Relaxed structures: Pnma PtGe(101) on P63/mmc AuSn(0001)

2 cells of PtGe(101) on 4 of AuSn(0001), with [010] along [1-100]; the film is strained by +3.4% and +1.1% in the plane and −1.6% along its normal. The learned potential PET-MAD placed the film on the substrate, for up to three pairs of terminations. DFT then relaxed up to 6 Å on each side of the interface, with the rest of the substrate held and the rest of the film rigid, and the same atoms of each slab alone.

The interface (20 Au, 24 Ge, 24 Pt and 20 Sn atoms), relaxed in r2SCAN+rVV10:
88
Lattice="0 7.5072 0 -8.6686 0 0 0 0 38.4" pbc="T T F"
Au -6.508 3.743 6.579
Au -2.173 3.743 6.579
Au -4.34 7.496 6.579
Au -0.006 7.496 6.579
Sn -6.506 1.244 7.75
Sn -2.172 1.244 7.75
Sn -4.339 4.998 7.75
Sn -0.005 4.998 7.75
Au -8.666 0.003 9.388
Au -4.332 0.003 9.388
Au -6.499 3.757 9.388
Au -2.164 3.757 9.388
Sn -8.666 2.504 10.747
Sn -4.332 2.504 10.747
Sn -6.499 6.258 10.747
Sn -2.165 6.258 10.747
Au -4.334 0 12.187
Au 0 0 12.187
Au -6.501 3.754 12.187
Au -2.167 3.754 12.187
Sn -6.501 1.251 13.584
Sn -2.167 1.251 13.584
Sn -4.334 5.005 13.584
Sn 0 5.005 13.584
Au -8.655 0.055 14.971
Au -6.502 3.727 15.047
Au -2.112 3.717 15.034
Au -4.4 7.44 14.977
Sn -2.215 6.285 16.313
Sn -4.281 2.54 16.375
Sn -6.589 6.18 16.424
Sn -8.565 2.506 16.511
Au -4.501 0.172 17.762
Au -0.096 7.398 17.779
Au -1.894 3.946 17.909
Au -6.386 3.715 18.06
Sn -2.191 1.321 18.774
Sn -4.182 5.146 18.778
Sn -6.73 1.047 19.199
Sn -8.47 5.068 19.428
Pt -7.181 3.036 21.033
Pt -2.916 4.891 21.119
Ge -4.623 2.991 21.205
Pt -7.201 6.768 21.198
Ge -4.637 6.877 21.164
Pt -2.877 1.187 21.265
Ge -1.062 3.012 21.723
Ge -1.116 6.789 21.743
Ge -7.502 1.195 22.713
Ge -7.486 4.872 22.753
Ge -3.927 4.92 23.438
Ge -3.931 1.172 23.526
Pt -1.372 4.891 23.539
Pt -1.324 1.158 23.618
Pt -5.705 3.069 23.591
Pt -5.659 6.792 23.621
Pt -7.527 1.171 25.179
Pt -3.175 3.033 25.181
Pt -7.53 4.916 25.2
Pt -3.155 6.78 25.179
Ge -0.626 3.049 25.269
Ge -0.615 6.779 25.254
Ge -5.771 3.047 26.032
Ge -5.771 6.8 26.032
Ge -3.444 1.153 26.833
Ge -3.444 4.907 26.833
Ge -8.581 1.167 27.616
Ge -8.581 4.921 27.616
Pt -6.052 1.163 27.685
Pt -1.668 3.045 27.66
Pt -6.052 4.917 27.685
Pt -1.668 6.798 27.66
Pt -3.595 1.173 29.248
Pt -3.595 4.927 29.248
Pt -7.898 3.037 29.308
Pt -7.898 6.791 29.308
Ge -5.284 3.047 29.379
Ge -5.284 6.8 29.379
Ge -1.692 3.046 30.148
Ge -1.692 6.8 30.148
Ge -8.067 1.169 31.211
Ge -8.067 4.923 31.211
Pt -1.94 1.17 31.604
Pt -6.174 3.053 31.604
Pt -1.94 4.924 31.604
Pt -6.174 6.806 31.604
Ge -4.504 1.175 31.831
Ge -4.504 4.929 31.831

The strained slab of Pnma PtGe(101) alone (24 Ge and 24 Pt atoms), relaxed in r2SCAN+rVV10:
48
Lattice="0 7.5072 0 -8.6686 0 0 0 0 24" pbc="T T F"
Ge -0.854 2.41 6.61
Ge -0.854 6.164 6.61
Pt -7.903 0.53 6.795
Pt -7.903 4.283 6.795
Pt -3.385 2.423 6.878
Pt -3.385 6.176 6.878
Ge -5.945 2.429 7.307
Ge -5.945 6.182 7.307
Ge -3.721 0.547 8.303
Ge -3.721 4.3 8.303
Ge -0.085 0.545 9.054
Ge -0.085 4.298 9.054
Pt -6.217 0.558 9.16
Pt -1.741 2.418 9.209
Pt -6.217 4.311 9.16
Pt -1.741 6.171 9.209
Pt -3.626 0.542 10.761
Pt -7.952 2.436 10.777
Ge -5.407 2.424 10.811
Pt -3.626 4.295 10.761
Pt -7.952 6.189 10.778
Ge -5.407 6.178 10.811
Ge -1.909 2.418 11.599
Ge -1.909 6.172 11.599
Ge -8.25 0.558 12.4
Ge -8.25 4.312 12.4
Ge -4.719 0.544 13.182
Pt -6.474 2.42 13.227
Ge -4.719 4.298 13.182
Pt -6.474 6.174 13.227
Pt -2.189 0.548 13.252
Pt -2.189 4.302 13.252
Pt -8.4 0.538 14.815
Pt -8.4 4.292 14.815
Pt -4.035 2.428 14.874
Ge -1.421 2.418 14.945
Pt -4.035 6.181 14.874
Ge -1.421 6.172 14.945
Ge -6.498 2.419 15.715
Ge -6.498 6.172 15.715
Ge -4.204 0.542 16.778
Ge -4.204 4.296 16.778
Pt -6.746 0.541 17.171
Pt -2.311 2.412 17.171
Pt -6.746 4.295 17.171
Pt -2.311 6.166 17.171
Ge -0.641 0.536 17.398
Ge -0.641 4.29 17.398

The interface (20 Au, 24 Ge, 24 Pt and 20 Sn atoms), relaxed in r2SCAN+rVV10:
88
Lattice="0 7.5072 0 -8.6686 0 0 0 0 38.4" pbc="T T F"
Sn -6.508 1.251 6.847
Sn -2.174 1.251 6.847
Sn -4.341 5.005 6.847
Sn -0.007 5.005 6.847
Au -4.34 0 8.033
Au -0.006 0 8.033
Au -6.508 3.754 8.033
Au -2.173 3.754 8.033
Sn -4.337 2.502 9.481
Sn -0.003 2.502 9.481
Sn -6.504 6.256 9.481
Sn -2.17 6.256 9.481
Au -4.337 0 10.911
Au -0.003 0 10.911
Au -6.504 3.753 10.911
Au -2.17 3.753 10.911
Sn -6.501 1.251 12.319
Sn -2.167 1.251 12.319
Sn -4.334 5.005 12.319
Sn 0 5.005 12.319
Au -4.334 0 13.716
Au 0 0 13.716
Au -6.501 3.754 13.716
Au -2.167 3.754 13.716
Sn -4.31 2.479 15.07
Sn -6.582 6.159 15.145
Sn -2.254 6.231 15.098
Sn -0.019 2.409 15.189
Au -4.605 0 16.5
Au -6.438 3.547 16.539
Au -1.994 3.792 16.515
Au -0.231 7.351 16.562
Sn -3.227 1.829 18.047
Sn -8.157 5.044 17.99
Sn -3.959 5.277 18.016
Sn -7.233 1.277 18.076
Au -1.267 0.445 19.137
Au -5.461 3.299 19.147
Au -5.265 7.389 19.241
Au -1.736 4.314 19.287
Pt -7.606 4.46 20.702
Pt -7.562 0.733 20.806
Pt -3.216 2.439 20.789
Pt -3.212 6.246 20.752
Ge -0.645 2.519 20.885
Ge -0.634 6.253 20.925
Ge -5.856 6.214 21.429
Ge -5.811 2.487 21.537
Ge -3.547 0.572 22.35
Ge -3.553 4.365 22.326
Ge -8.638 0.6 23.132
Ge -8.627 4.33 23.096
Pt -6.083 0.533 23.24
Pt -1.74 2.466 23.247
Pt -6.102 4.323 23.241
Pt -1.725 6.202 23.24
Pt -3.555 0.586 24.799
Pt -7.855 2.447 24.823
Pt -3.548 4.344 24.791
Pt -7.862 6.198 24.816
Ge -5.308 2.465 24.918
Ge -5.308 6.207 24.926
Ge -1.792 2.444 25.67
Ge -1.792 6.198 25.67
Ge -8.133 0.584 26.471
Ge -8.133 4.338 26.471
Ge -4.602 0.57 27.253
Pt -2.072 0.574 27.323
Pt -6.357 2.446 27.298
Ge -4.602 4.323 27.253
Pt -2.072 4.327 27.323
Pt -6.357 6.2 27.298
Pt -8.284 0.564 28.886
Pt -3.918 2.453 28.945
Pt -8.284 4.318 28.886
Pt -3.918 6.207 28.945
Ge -1.304 2.444 29.016
Ge -1.304 6.198 29.016
Ge -6.381 2.445 29.786
Ge -6.381 6.198 29.786
Ge -4.087 0.568 30.849
Ge -4.087 4.322 30.849
Pt -6.629 0.567 31.242
Pt -2.194 2.438 31.242
Pt -6.629 4.321 31.242
Pt -2.194 6.192 31.242
Ge -0.524 0.562 31.469
Ge -0.524 4.315 31.469

The interface (20 Au, 24 Ge, 24 Pt and 20 Sn atoms), relaxed in r2SCAN+rVV10:
88
Lattice="0 7.5072 0 -8.6686 0 0 0 0 38.4" pbc="T T F"
Sn -6.508 1.251 6.619
Sn -2.174 1.251 6.619
Sn -4.341 5.005 6.619
Sn -0.007 5.005 6.619
Au -4.34 0 7.804
Au -0.006 0 7.804
Au -6.508 3.754 7.804
Au -2.173 3.754 7.804
Sn -4.337 2.502 9.252
Sn -0.003 2.502 9.252
Sn -6.504 6.256 9.252
Sn -2.17 6.256 9.252
Au -4.337 0 10.682
Au -0.003 0 10.682
Au -6.504 3.753 10.682
Au -2.17 3.753 10.682
Sn -6.501 1.251 12.091
Sn -2.167 1.251 12.091
Sn -4.334 5.005 12.091
Sn 0 5.005 12.091
Au -4.334 0 13.487
Au 0 0 13.487
Au -6.501 3.754 13.487
Au -2.167 3.754 13.487
Sn -8.652 2.499 14.938
Sn -4.376 2.492 14.919
Sn -6.455 6.228 14.918
Sn -2.188 6.269 14.939
Au -2.185 3.76 16.232
Au -8.595 7.446 16.241
Au -4.314 0.066 16.389
Au -6.587 3.766 16.384
Sn -2.102 1.262 17.542
Sn -4.395 5.039 17.573
Sn -6.474 1.33 17.703
Sn -8.663 4.952 17.783
Au -8.569 0.019 18.936
Au -2.288 3.73 18.965
Au -6.003 3.573 19.277
Au -4.787 7.297 19.254
Ge -2.981 1.592 20.317
Ge -2.943 5.766 20.339
Ge -8.035 5.559 20.829
Ge -8 1.722 20.874
Pt -5.52 1.701 21.222
Pt -5.598 5.495 21.236
Pt -0.879 3.621 21.25
Pt -1.239 7.383 21.252
Ge -4.724 3.618 22.697
Pt -2.998 1.752 22.798
Pt -7.219 3.613 22.839
Pt -3.022 5.503 22.794
Pt -7.354 7.39 22.782
Ge -4.807 7.367 22.808
Ge -1.279 3.615 23.597
Ge -1.177 7.375 23.654
Ge -7.586 1.754 24.426
Ge -7.578 5.493 24.417
Ge -4.046 1.738 25.128
Ge -4.047 5.504 25.14
Pt -1.496 1.749 25.265
Pt -5.762 3.626 25.26
Pt -1.495 5.486 25.252
Pt -5.813 7.371 25.264
Pt -3.296 3.62 26.811
Pt -3.296 7.374 26.811
Pt -7.664 1.743 26.9
Ge -0.736 3.614 26.949
Pt -7.664 5.497 26.9
Ge -0.736 7.368 26.949
Ge -5.872 3.617 27.693
Ge -5.872 7.371 27.693
Ge -3.562 1.743 28.543
Ge -3.562 5.497 28.543
Pt -6.074 1.741 29.328
Ge -0.017 1.742 29.332
Pt -1.856 3.622 29.257
Pt -6.074 5.495 29.328
Ge -0.017 5.495 29.332
Pt -1.856 7.376 29.257
Pt -7.996 3.618 30.754
Pt -7.996 7.371 30.754
Pt -3.637 1.737 30.973
Pt -3.637 5.49 30.973
Ge -5.463 3.612 31.141
Ge -5.463 7.366 31.141
Ge -1.912 3.606 31.744
Ge -1.912 7.359 31.744

The strained slab of Pnma PtGe(101) alone (24 Ge and 24 Pt atoms), relaxed in r2SCAN+rVV10:
48
Lattice="0 7.5072 0 -8.6686 0 0 0 0 25.6" pbc="T T F"
Ge -2.984 1.738 7.137
Ge -2.975 5.492 7.137
Ge -8.107 1.739 7.696
Ge -8.115 5.493 7.693
Pt -1.265 3.612 7.921
Pt -1.265 7.376 7.921
Pt -5.578 1.739 8.084
Pt -5.583 5.492 8.086
Pt -7.414 3.614 9.515
Ge -4.844 3.616 9.498
Pt -7.414 7.367 9.515
Ge -4.844 7.369 9.497
Pt -3.048 1.739 9.636
Pt -3.048 5.493 9.635
Ge -1.268 3.615 10.332
Ge -1.268 7.368 10.332
Ge -7.656 1.738 11.171
Ge -7.656 5.491 11.172
Ge -4.137 1.74 11.909
Ge -4.137 5.494 11.909
Pt -1.55 1.737 12.025
Pt -5.891 3.618 12.018
Pt -1.551 5.49 12.024
Pt -5.891 7.371 12.018
Pt -3.409 3.618 13.566
Pt -3.409 7.371 13.566
Pt -7.777 1.74 13.655
Ge -0.849 3.612 13.704
Pt -7.777 5.494 13.655
Ge -0.849 7.365 13.704
Ge -5.985 3.614 14.448
Ge -5.985 7.368 14.448
Ge -3.675 1.74 15.298
Ge -3.675 5.494 15.298
Pt -1.969 3.62 16.012
Pt -1.969 7.373 16.012
Pt -6.187 1.738 16.083
Ge -0.13 1.739 16.088
Pt -6.187 5.492 16.083
Ge -0.13 5.493 16.088
Pt -8.109 3.615 17.509
Pt -8.109 7.369 17.509
Pt -3.749 1.734 17.728
Pt -3.749 5.488 17.728
Ge -5.575 3.61 17.896
Ge -5.575 7.364 17.896
Ge -2.025 3.603 18.499
Ge -2.025 7.357 18.499
